Relaxed point defects in W2SSe3 (Cmce)

Each is one defect in a periodic cell, named by the atoms that it adds and removes. Nearby atoms may have rearranged, and its site needn't be the most stable one. Unless it was free, the lattice is the bulk crystal's, which may come from another functional.

W in place of one Se atom (S12Se35W25, charge -2, atomic moments summing to 1.6 μB), relaxed in r2SCAN+rVV10:
72
Lattice="-9.7914 -5.6558 0 9.7914 -5.6558 0 0 0 13.0408" pbc="T T T"
Se -3.262 -7.556 1.547
Se 3.131 -7.622 1.505
Se -5.018 -4.797 1.54
Se 4.892 -4.761 1.546
Se -1.662 -4.713 1.545
Se 8.176 -4.722 1.511
Se 0.017 -1.891 1.475
Se 1.625 -4.723 1.594
S -3.356 -1.942 1.65
S -0.051 -7.449 1.706
S 3.313 -1.978 1.715
W -8.78 -5.087 1.844
W 3.117 -9.504 3.157
W -4.915 -6.697 3.249
W 4.843 -6.678 3.193
W -3.322 -3.78 3.193
W -0.038 -3.752 3.237
W 6.525 -3.795 3.23
W -1.724 -1.031 3.162
W -0.11 -9.181 3.312
W -1.651 -6.577 3.258
W 1.563 -6.619 3.257
W 3.308 -3.802 3.258
W 1.772 -1.193 3.327
S -3.26 -7.576 4.747
S 3.207 -7.626 4.696
S -0.072 -1.898 4.726
Se -8.26 -4.785 4.864
Se 4.907 -4.806 4.9
Se 8.134 -4.783 4.881
Se -4.98 -4.735 4.852
Se -1.698 -4.678 4.909
Se 1.62 -4.706 4.908
Se -3.325 -1.928 4.894
Se -0.036 -7.413 5.083
Se 3.388 -1.995 5.079
Se -3.213 -9.393 8.098
Se 3.308 -9.391 8.09
Se -8.117 -6.559 8.127
Se -4.843 -6.559 8.13
Se -1.592 -6.557 8.138
Se 1.684 -6.557 8.129
Se 4.939 -6.563 8.13
Se 8.212 -6.559 8.141
Se 0.044 -3.727 8.1
S 0.047 -9.395 8.295
S -3.219 -3.735 8.295
S 3.312 -3.738 8.299
W -1.578 -10.309 9.814
W 1.678 -10.317 9.804
W -6.483 -7.517 9.802
W -3.218 -7.527 9.808
W 0.051 -7.526 9.801
W 3.311 -7.524 9.805
W -4.851 -4.656 9.805
W -1.588 -4.652 9.809
W 1.676 -4.656 9.805
W 4.946 -4.662 9.807
W -3.222 -1.868 9.807
W 0.056 -1.862 9.815
S -3.218 -9.395 11.319
S 3.309 -9.395 11.318
S 0.048 -3.738 11.317
Se 0.065 -9.394 11.531
Se -4.853 -6.561 11.476
Se -1.582 -6.564 11.477
Se 1.674 -6.559 11.476
Se 4.943 -6.565 11.483
Se 8.203 -6.561 11.486
Se -8.104 -6.543 11.499
Se -3.223 -3.733 11.517
Se 3.31 -3.733 11.511

W in place of one Se atom (S12Se35W25, charge -4), relaxed in r2SCAN+rVV10:
72
Lattice="-9.7914 -5.6558 0 9.7914 -5.6558 0 0 0 13.0408" pbc="T T T"
Se -1.601 -10.376 1.502
Se 3.141 -7.606 1.491
Se -3.259 -7.538 1.542
Se -4.995 -4.786 1.541
Se -1.645 -4.697 1.549
Se 0.023 -1.871 1.46
S 6.43 -7.59 1.604
Se 1.637 -4.719 1.594
Se 4.907 -4.745 1.551
S -0.053 -7.438 1.683
S 3.316 -1.97 1.683
W -8.767 -5.077 1.877
W 3.112 -9.495 3.131
W -3.246 -9.427 3.229
W -4.933 -6.715 3.248
W 4.87 -6.682 3.186
W -3.299 -3.735 3.189
W -0.017 -3.738 3.238
W -1.761 -1.05 3.157
W -0.078 -9.154 3.304
W -1.642 -6.573 3.256
W 1.552 -6.63 3.252
W 3.313 -3.777 3.253
W 1.813 -1.168 3.317
S -3.255 -7.561 4.749
S 3.216 -7.618 4.683
S -0.053 -1.872 4.709
Se -4.968 -4.729 4.836
Se 6.463 -7.576 4.923
Se -8.238 -4.769 4.878
Se 4.918 -4.792 4.886
Se 8.157 -4.776 4.864
Se -1.681 -4.669 4.905
Se 1.634 -4.706 4.903
Se -0.032 -7.412 5.102
Se 3.391 -1.992 5.11
Se -3.222 -9.402 8.095
Se 3.293 -9.401 8.086
Se -8.126 -6.561 8.108
Se -4.857 -6.568 8.126
Se -1.601 -6.568 8.141
Se 1.668 -6.565 8.139
Se 4.927 -6.578 8.122
Se 0.035 -3.732 8.097
Se 8.204 -6.563 8.152
S 0.043 -9.416 8.287
S -3.234 -3.742 8.297
S 3.307 -3.74 8.31
W -1.575 -10.307 9.823
W 1.661 -10.344 9.814
W 0.038 -7.561 9.803
W -6.507 -7.507 9.805
W -3.229 -7.54 9.809
W 3.305 -7.533 9.809
W -4.866 -4.671 9.807
W -1.597 -4.655 9.811
W 1.664 -4.657 9.808
W 4.944 -4.682 9.811
W -3.245 -1.879 9.812
W 0.066 -1.866 9.82
S -3.226 -9.403 11.325
S -6.493 -3.75 11.328
S 0.038 -3.745 11.321
Se -4.862 -6.572 11.482
Se -1.593 -6.577 11.48
Se 1.659 -6.57 11.474
Se 4.934 -6.581 11.497
Se 8.201 -6.569 11.496
Se -8.121 -6.546 11.537
Se -3.235 -3.745 11.524
Se 3.305 -3.739 11.512
Se 0.064 -9.429 11.566

W in place of one Se atom (S12Se35W25, charge +1, atomic moments summing to 0.9 μB), relaxed in r2SCAN+rVV10:
72
Lattice="-9.7914 -5.6558 0 9.7914 -5.6558 0 0 0 13.0408" pbc="T T T"
W -8.2 -4.751 1.427
Se -3.265 -7.576 1.494
Se 3.168 -7.607 1.497
Se -4.996 -4.781 1.523
Se 8.202 -4.754 1.521
Se -1.654 -4.726 1.53
Se 1.609 -4.706 1.531
Se 4.886 -4.742 1.531
Se -0.001 -1.833 1.497
S 0.004 -7.565 1.715
S -6.54 -7.527 1.725
S -3.307 -1.916 1.677
W 0.045 -9.459 3.236
W -4.888 -6.661 3.217
W 4.855 -6.663 3.189
W -8.167 -6.552 3.246
W -1.648 -6.642 3.202
W 1.601 -6.603 3.216
W -6.623 -3.829 3.237
W -3.318 -3.78 3.187
W 3.25 -3.768 3.206
W 6.536 -3.783 3.197
W -0.02 -3.746 3.2
W -1.68 -0.997 3.2
S -3.251 -7.58 4.718
S 3.218 -7.548 4.713
S -0.046 -1.893 4.713
Se -0.009 -7.531 4.924
Se -4.909 -4.76 4.886
Se 4.887 -4.752 4.857
Se 8.141 -4.761 4.884
Se -1.667 -4.721 4.856
Se 1.612 -4.696 4.878
Se -3.319 -1.924 4.899
Se 3.284 -1.916 4.927
Se -8.19 -4.738 5.005
Se -3.237 -9.41 8.101
Se 3.292 -9.401 8.094
Se -8.142 -6.583 8.138
Se -4.868 -6.581 8.133
Se -1.611 -6.576 8.136
Se 1.655 -6.571 8.132
Se 4.912 -6.575 8.133
Se 8.186 -6.576 8.138
Se 0.02 -3.742 8.101
S 0.018 -9.406 8.298
S -3.242 -3.755 8.293
S 3.287 -3.75 8.296
W -1.607 -10.331 9.813
W 1.658 -10.325 9.79
W -6.501 -7.537 9.808
W -3.238 -7.543 9.807
W 0.027 -7.536 9.808
W 3.283 -7.537 9.806
W -4.873 -4.675 9.804
W -1.61 -4.671 9.806
W 1.654 -4.666 9.805
W 4.918 -4.672 9.806
W -3.244 -1.885 9.803
W 0.02 -1.88 9.816
S -3.243 -9.412 11.317
S 3.281 -9.413 11.31
S 0.02 -3.754 11.318
Se 0.045 -9.41 11.518
Se -8.127 -6.553 11.482
Se -4.872 -6.578 11.474
Se -1.605 -6.575 11.475
Se 1.651 -6.568 11.474
Se 4.919 -6.577 11.474
Se 8.17 -6.58 11.478
Se -3.244 -3.75 11.509
Se 3.287 -3.749 11.511

W in place of one Se atom (S12Se35W25, charge -1, atomic moments summing to 0.8 μB), relaxed in r2SCAN+rVV10:
72
Lattice="-9.7914 -5.6558 0 9.7914 -5.6558 0 0 0 13.0408" pbc="T T T"
Se -1.629 -10.369 1.493
Se -3.272 -7.552 1.54
Se 3.129 -7.626 1.507
Se -5.024 -4.797 1.54
Se 4.887 -4.76 1.549
Se -1.661 -4.715 1.548
Se 0.018 -1.903 1.458
Se 1.622 -4.733 1.583
S -0.057 -7.459 1.714
S 3.303 -1.977 1.722
S -3.337 -1.933 1.665
W -8.799 -5.094 1.847
W -1.682 -1.004 3.149
W 3.115 -9.505 3.168
W -4.916 -6.693 3.248
W 4.842 -6.68 3.193
W -3.327 -3.782 3.191
W -0.023 -3.759 3.235
W 6.524 -3.781 3.227
W -0.123 -9.198 3.316
W -1.667 -6.583 3.257
W 1.564 -6.619 3.256
W 3.287 -3.811 3.255
W 1.753 -1.19 3.329
S 3.209 -7.625 4.698
S -0.076 -1.906 4.731
S -3.27 -7.573 4.753
Se -8.263 -4.785 4.874
Se 4.903 -4.803 4.893
Se 8.121 -4.784 4.886
Se -4.98 -4.733 4.856
Se -1.697 -4.676 4.901
Se 1.617 -4.715 4.915
Se -3.305 -1.918 4.877
Se -0.041 -7.419 5.077
Se 3.378 -1.995 5.072
Se -3.21 -9.392 8.102
Se 3.313 -9.389 8.092
Se -8.116 -6.56 8.134
Se -4.839 -6.56 8.132
Se -1.59 -6.555 8.139
Se 1.685 -6.557 8.131
Se 4.943 -6.563 8.135
Se 8.215 -6.559 8.144
Se 0.047 -3.728 8.103
S 0.048 -9.393 8.298
S -3.214 -3.735 8.298
S 3.315 -3.739 8.299
W -1.577 -10.31 9.816
W 1.683 -10.312 9.802
W -6.477 -7.52 9.803
W -3.214 -7.524 9.81
W 0.052 -7.522 9.804
W 3.311 -7.523 9.806
W -4.847 -4.657 9.805
W -1.584 -4.654 9.811
W 1.681 -4.656 9.807
W 4.946 -4.659 9.808
W -3.215 -1.868 9.811
W 0.054 -1.864 9.818
S -3.217 -9.393 11.319
S 3.313 -9.394 11.313
S 0.051 -3.74 11.319
Se 0.066 -9.39 11.525
Se -4.851 -6.561 11.476
Se -1.579 -6.562 11.479
Se 1.677 -6.558 11.476
Se 4.944 -6.563 11.479
Se 8.207 -6.56 11.485
Se -8.099 -6.547 11.49
Se -3.22 -3.735 11.516
Se 3.313 -3.732 11.512

W in place of one Se atom (S12Se35W25, charge -3, atomic moments summing to 0.8 μB), relaxed in r2SCAN+rVV10:
72
Lattice="-9.7914 -5.6558 0 9.7914 -5.6558 0 0 0 13.0408" pbc="T T T"
Se 0.021 -1.883 1.448
Se -1.605 -10.37 1.489
Se 3.139 -7.614 1.501
Se -3.256 -7.545 1.546
Se -5.006 -4.789 1.539
Se -1.648 -4.703 1.545
Se 4.903 -4.748 1.547
Se 1.634 -4.718 1.591
S -3.349 -1.935 1.643
S -0.046 -7.441 1.704
S 3.319 -1.971 1.713
W -8.78 -5.09 1.873
W 3.118 -9.501 3.146
W -1.715 -1.023 3.15
W 4.857 -6.669 3.189
W -3.306 -3.767 3.19
W 6.538 -3.782 3.231
W -0.023 -3.744 3.24
W -0.092 -9.173 3.309
W -4.911 -6.693 3.25
W -1.647 -6.569 3.258
W 1.567 -6.615 3.256
W 3.311 -3.796 3.257
W 1.785 -1.178 3.326
S -3.253 -7.567 4.75
S 3.217 -7.62 4.69
S -0.061 -1.887 4.721
Se -4.97 -4.726 4.85
Se -8.245 -4.777 4.877
Se 4.917 -4.795 4.896
Se 8.148 -4.776 4.876
Se -1.686 -4.669 4.909
Se 1.63 -4.704 4.911
Se -3.311 -1.917 4.894
Se -0.029 -7.408 5.087
Se 3.397 -1.99 5.088
Se -3.22 -9.4 8.098
Se 3.295 -9.401 8.089
Se -8.131 -6.557 8.109
Se -4.854 -6.568 8.128
Se -1.598 -6.565 8.137
Se 1.671 -6.563 8.13
Se 4.927 -6.576 8.13
Se 8.207 -6.563 8.146
Se 0.036 -3.73 8.101
S 0.042 -9.408 8.289
S -3.231 -3.741 8.298
S 3.304 -3.739 8.304
W -1.576 -10.311 9.819
W 1.662 -10.339 9.81
W -6.51 -7.507 9.8
W -3.222 -7.536 9.806
W 0.042 -7.545 9.8
W 3.296 -7.532 9.807
W -4.863 -4.669 9.805
W -1.598 -4.66 9.809
W 1.666 -4.662 9.805
W 4.942 -4.675 9.806
W -3.234 -1.875 9.809
W 0.063 -1.861 9.819
S -3.225 -9.401 11.317
S 3.297 -9.405 11.319
S 0.04 -3.744 11.316
Se -4.863 -6.572 11.476
Se -1.59 -6.575 11.479
Se 1.66 -6.567 11.478
Se 4.932 -6.574 11.484
Se 8.203 -6.566 11.496
Se -8.121 -6.544 11.53
Se -3.234 -3.742 11.516
Se 3.301 -3.735 11.507
Se 0.061 -9.418 11.556

One Se vacancy (S32Se95W64, charge -2), relaxed in r2SCAN+rVV10:
191
Lattice="0 11.3116 13.0408 0 11.3116 -13.0408 -13.0552 11.3116 0" pbc="T T T"
Se -3.303 15.075 -11.533
Se -1.587 12.287 -11.425
Se -8.161 17.906 -11.424
S -9.798 20.748 -11.262
W -1.625 10.38 -9.756
W -3.263 13.252 -9.794
W -8.158 15.997 -9.757
W -4.891 15.999 -9.784
W -9.792 18.879 -9.754
W -6.525 18.862 -9.758
W -11.422 21.691 -9.752
W -12.931 24.694 -9.812
S -3.186 15.102 -8.301
S -0.001 9.463 -8.241
S -6.52 20.731 -8.25
Se -4.873 12.267 -8.105
Se -1.543 12.392 -8.145
Se -6.509 15.069 -8.063
Se -11.418 17.913 -8.082
Se -8.163 17.903 -8.089
Se -4.879 17.89 -8.103
Se -9.794 20.754 -8.051
Se -11.423 23.661 -8.086
Se -9.79 13.204 -4.963
Se -3.258 13.206 -4.963
Se -13.054 18.862 -4.96
Se -6.526 18.86 -4.96
Se -9.79 24.515 -4.958
Se -4.899 10.377 -4.93
Se -1.623 10.38 -4.929
Se -11.416 16.031 -4.927
Se -8.162 16.032 -4.927
Se -4.886 16.031 -4.929
Se -1.628 16.024 -4.932
Se -11.426 21.69 -4.926
Se -8.154 21.687 -4.924
Se -4.899 21.685 -4.926
Se -11.422 27.335 -4.928
S -3.262 7.544 -4.769
S -6.525 13.199 -4.768
S -9.79 18.855 -4.765
S -3.262 18.853 -4.767
S -13.051 24.512 -4.762
W -1.632 6.622 -3.257
W -6.527 9.412 -3.255
W -3.262 9.415 -3.262
W 0.001 9.414 -3.253
W -8.158 12.278 -3.258
W -4.892 12.28 -3.258
W -1.629 12.279 -3.254
W -13.054 15.068 -3.258
W -9.789 15.067 -3.253
W -6.524 15.069 -3.259
W -3.259 15.069 -3.254
W -11.422 17.934 -3.255
W -8.158 17.934 -3.255
W -4.894 17.933 -3.256
W -1.629 17.929 -3.26
W -9.791 20.724 -3.256
W -6.525 20.722 -3.25
W -3.261 20.723 -3.258
W -11.42 23.59 -3.251
W -8.16 23.59 -3.252
W -4.896 23.588 -3.254
W -13.053 26.379 -3.251
W -9.792 26.377 -3.251
W -11.424 29.242 -3.258
S -6.527 7.543 -1.747
S 0 7.543 -1.746
S -9.79 13.197 -1.747
S -3.263 13.2 -1.745
S -6.526 18.853 -1.743
S 0.001 18.853 -1.748
S -9.789 24.51 -1.739
Se -1.627 4.72 -1.585
Se -3.266 7.55 -1.554
Se -8.164 10.375 -1.587
Se -4.89 10.376 -1.587
Se -1.637 10.375 -1.584
Se -13.054 13.203 -1.551
Se -6.525 13.205 -1.552
Se -11.426 16.03 -1.584
Se -8.153 16.031 -1.584
Se -4.898 16.031 -1.584
Se -1.627 16.032 -1.582
Se -3.26 18.859 -1.552
Se -11.417 21.686 -1.58
Se -8.163 21.685 -1.581
Se -4.888 21.685 -1.581
Se -1.634 21.686 -1.583
Se -11.425 27.344 -1.581
Se -8.154 27.343 -1.584
Se -9.792 18.859 -1.547
Se -13.054 24.514 -1.545
Se -6.526 24.517 -1.548
Se -1.648 6.602 1.545
Se -9.779 15.071 1.536
S -0.029 3.783 1.598
Se -4.909 6.592 1.597
Se -6.52 9.413 1.578
Se -8.14 12.234 1.592
Se -4.878 12.241 1.613
Se -1.631 12.241 1.614
Se -11.424 12.251 1.58
Se -3.262 15.08 1.587
Se -11.433 17.836 1.611
Se -8.165 17.893 1.623
Se -4.9 17.912 1.625
Se -1.627 17.92 1.627
Se -13.051 20.71 1.568
Se -6.534 20.723 1.591
Se -0.001 20.754 1.595
Se -11.419 23.548 1.617
Se -8.169 23.544 1.618
Se -4.888 23.551 1.602
Se -9.795 26.384 1.585
Se -11.432 29.227 1.623
S -3.259 9.414 1.766
S -6.526 15.081 1.774
S 0 15.084 1.778
S -9.803 20.712 1.773
S -3.255 20.757 1.78
S -6.536 26.387 1.764
W -1.62 4.666 3.125
W -9.772 13.202 3.249
W -11.482 15.797 3.21
W -3.256 7.531 3.26
W -0.036 7.513 3.251
W -8.151 10.345 3.28
W -4.883 10.334 3.282
W -1.623 10.329 3.277
W -6.521 13.204 3.275
W -3.257 13.207 3.287
W -8.175 15.981 3.28
W -4.899 16.002 3.289
W -1.63 16.007 3.289
W -9.812 18.838 3.273
W -6.537 18.859 3.296
W -3.265 18.888 3.292
W -11.429 21.636 3.283
W -8.177 21.639 3.29
W -4.896 21.66 3.288
W -13.054 24.519 3.282
W -9.793 24.514 3.289
W -6.525 24.515 3.274
W -11.425 27.316 3.289
W -13.053 30.199 3.297
S -0.004 9.376 4.778
S -9.846 15.032 4.789
S -3.263 15.08 4.796
S -6.535 20.734 4.799
S -9.79 26.388 4.794
Se -1.607 6.468 4.905
Se -8.154 12.249 4.941
Se -4.894 12.239 4.95
Se -11.486 17.738 4.881
Se -3.245 9.386 4.981
Se -1.622 12.232 4.951
Se -6.54 15.066 4.986
Se 0.001 15.073 4.99
Se -8.193 17.884 4.951
Se -4.893 17.909 4.96
Se -1.637 17.917 4.959
Se -9.817 20.692 4.993
Se -3.254 20.767 4.996
Se -11.431 23.544 4.953
Se -8.152 23.55 4.951
Se -1.626 10.373 8.112
Se -3.263 13.203 8.082
Se -8.165 16.03 8.114
Se -4.891 16.03 8.112
Se -1.635 16.031 8.113
Se -13.053 18.855 8.073
Se -6.528 18.86 8.077
Se -11.427 21.686 8.111
Se -8.154 21.686 8.111
S -6.528 13.197 8.277
S -9.792 18.851 8.273
S -13.054 24.51 8.273
W 0.001 9.41 9.784
W -1.629 12.276 9.784
W -6.528 15.068 9.783
W -3.263 15.069 9.787
W -8.159 17.934 9.784
W -4.897 17.935 9.781
W -9.791 20.723 9.78
W -11.422 23.589 9.783
S -3.262 13.198 11.294
Se -4.901 16.034 11.455
Se -9.793 18.86 11.488
Se -11.418 21.685 11.455

One W vacancy (S32Se96W63, charge -4, atomic moments summing to 1.6 μB), relaxed in r2SCAN+rVV10:
191
Lattice="0 11.3116 13.0408 0 11.3116 -13.0408 -13.0552 11.3116 0" pbc="T T T"
Se -1.674 12.184 -11.419
Se -3.218 15.036 -11.447
Se -8.127 17.88 -11.439
S -9.729 20.687 -11.304
W -1.76 10.31 -9.78
W -3.311 13.158 -9.759
W -8.146 15.981 -9.768
W -4.873 15.98 -9.766
W -9.759 18.842 -9.773
W -6.5 18.845 -9.765
W -11.301 21.635 -9.779
S -0.003 9.481 -8.316
S -3.227 15.044 -8.275
S -6.497 20.713 -8.255
Se -11.439 23.53 -8.153
Se -4.932 12.211 -8.092
Se -1.659 12.205 -8.13
Se -6.512 15.053 -8.065
Se -11.418 17.913 -8.104
Se -8.14 17.879 -8.101
Se -4.868 17.884 -8.096
Se -0.002 15.092 -8.047
Se -9.74 20.694 -8.047
Se 0 7.549 -4.961
Se -9.795 13.204 -4.951
Se -3.26 13.203 -4.978
Se -6.527 18.86 -4.959
Se -9.796 24.514 -4.978
Se -4.9 10.376 -4.929
Se -1.626 10.378 -4.946
Se -11.421 16.027 -4.919
Se -8.166 16.029 -4.923
Se -4.889 16.03 -4.928
Se -1.634 16.03 -4.94
Se -11.428 21.691 -4.947
Se -8.155 21.687 -4.931
Se -4.898 21.687 -4.921
Se -11.421 27.342 -4.94
S -3.261 7.54 -4.764
S -6.53 13.199 -4.763
S 0 13.2 -4.777
S -9.793 18.852 -4.764
S -3.263 18.856 -4.76
W -1.63 6.62 -3.251
W -3.26 9.415 -3.263
W 0.001 9.416 -3.257
W -4.892 12.28 -3.259
W -1.633 12.276 -3.268
W -6.528 15.07 -3.255
W -3.261 15.066 -3.255
W 0 15.072 -3.267
W -11.425 17.931 -3.251
W -8.16 17.933 -3.253
W -4.896 17.933 -3.253
W -1.631 17.93 -3.255
W -9.796 20.727 -3.264
W -6.528 20.725 -3.25
W -11.422 23.588 -3.267
W -8.164 23.591 -3.26
W -9.795 26.378 -3.255
W -11.424 29.241 -3.254
W 0 3.754 -3.244
W -6.528 9.411 -3.249
W -8.161 12.278 -3.248
W -9.793 15.068 -3.243
W -3.261 20.726 -3.248
W -4.894 23.589 -3.247
S -6.527 7.541 -1.741
S 0 7.547 -1.744
S -9.792 13.198 -1.731
S -3.259 13.197 -1.749
S -6.529 18.854 -1.742
S 0 18.853 -1.741
S -9.796 24.508 -1.749
Se -1.625 4.72 -1.568
Se -8.164 10.375 -1.575
Se -4.887 10.377 -1.587
Se -1.635 10.379 -1.589
Se -0.001 13.204 -1.56
Se -11.431 16.031 -1.569
Se -8.155 16.032 -1.576
Se -4.898 16.029 -1.583
Se -1.625 16.028 -1.585
Se -11.42 21.691 -1.589
Se -8.169 21.689 -1.586
Se -4.892 21.686 -1.574
Se -1.637 21.689 -1.561
Se -11.431 27.339 -1.584
Se -8.159 27.34 -1.583
Se -0.001 1.891 -1.526
Se -3.262 7.552 -1.549
Se -6.524 13.204 -1.548
Se -9.793 18.864 -1.55
Se -3.262 18.857 -1.546
Se -6.533 24.515 -1.548
Se -4.873 6.569 1.605
Se -1.625 6.608 1.599
Se -6.494 9.395 1.566
Se -0.003 9.426 1.569
Se -11.396 12.192 1.619
Se -8.151 12.22 1.601
Se -4.884 12.238 1.6
Se -1.635 12.253 1.599
Se -9.826 15.046 1.577
Se -3.27 15.073 1.568
Se -11.438 17.909 1.605
Se -8.186 17.884 1.605
Se -4.933 17.878 1.601
Se -1.633 17.914 1.602
Se -6.57 20.705 1.566
Se -0.002 20.787 1.607
Se -8.181 23.548 1.599
Se -4.918 23.526 1.597
Se -11.428 23.565 1.599
Se -9.79 26.385 1.567
Se -11.427 29.225 1.602
S -3.337 20.684 1.737
S -3.25 9.426 1.76
S -6.547 15.059 1.766
S -0.003 15.089 1.762
S -9.814 20.736 1.758
S -6.51 26.372 1.768
S -0.006 3.74 1.856
W -1.595 4.729 3.283
W -3.251 7.565 3.273
W -0.006 7.568 3.282
W -8.127 10.304 3.27
W -4.877 10.339 3.274
W -1.628 10.355 3.274
W -9.765 13.187 3.272
W -6.516 13.184 3.269
W -3.261 13.208 3.274
W -0.004 13.217 3.268
W -11.435 16.018 3.284
W -8.184 15.982 3.273
W -4.913 15.981 3.273
W -1.639 16.005 3.269
W -6.56 18.844 3.275
W -3.303 18.84 3.268
W -9.811 18.876 3.272
W -0.002 18.875 3.269
W -8.188 21.648 3.273
W -4.94 21.617 3.271
W -11.433 21.667 3.274
W -9.803 24.521 3.273
W -6.549 24.496 3.269
W -11.421 27.317 3.269
S -0.003 9.436 4.789
S -9.816 15.05 4.777
S -3.27 15.079 4.78
S -6.568 20.712 4.786
S -9.79 26.391 4.78
Se -8.148 12.217 4.941
Se -4.893 12.24 4.945
Se -1.626 12.256 4.944
Se -8.193 17.885 4.944
Se -4.922 17.878 4.941
Se -1.643 17.913 4.936
Se -11.437 23.568 4.944
Se -8.174 23.551 4.943
Se -1.631 6.609 4.96
Se -3.251 9.422 4.981
Se -6.547 15.054 4.975
Se -0.003 15.085 4.97
Se -11.43 17.91 4.953
Se -9.813 20.73 4.981
Se -3.326 20.692 4.994
Se 0.001 7.55 8.083
Se -1.626 10.377 8.124
Se -3.26 13.203 8.09
Se -8.165 16.03 8.114
Se -4.888 16.028 8.119
Se -1.634 16.027 8.123
Se -6.528 18.859 8.082
Se -11.43 21.689 8.124
Se -8.157 21.687 8.122
S -6.525 13.199 8.278
S 0 13.196 8.289
S -9.792 18.857 8.281
W -0.001 9.415 9.797
W -1.632 12.276 9.802
W -6.528 15.069 9.786
W -3.262 15.067 9.798
W -8.16 17.933 9.789
W -4.896 17.933 9.789
W -9.795 20.727 9.793
W -11.424 23.588 9.802
S -3.264 13.197 11.31
Se -4.9 16.031 11.465
Se -9.794 18.858 11.496
Se -11.421 21.689 11.479
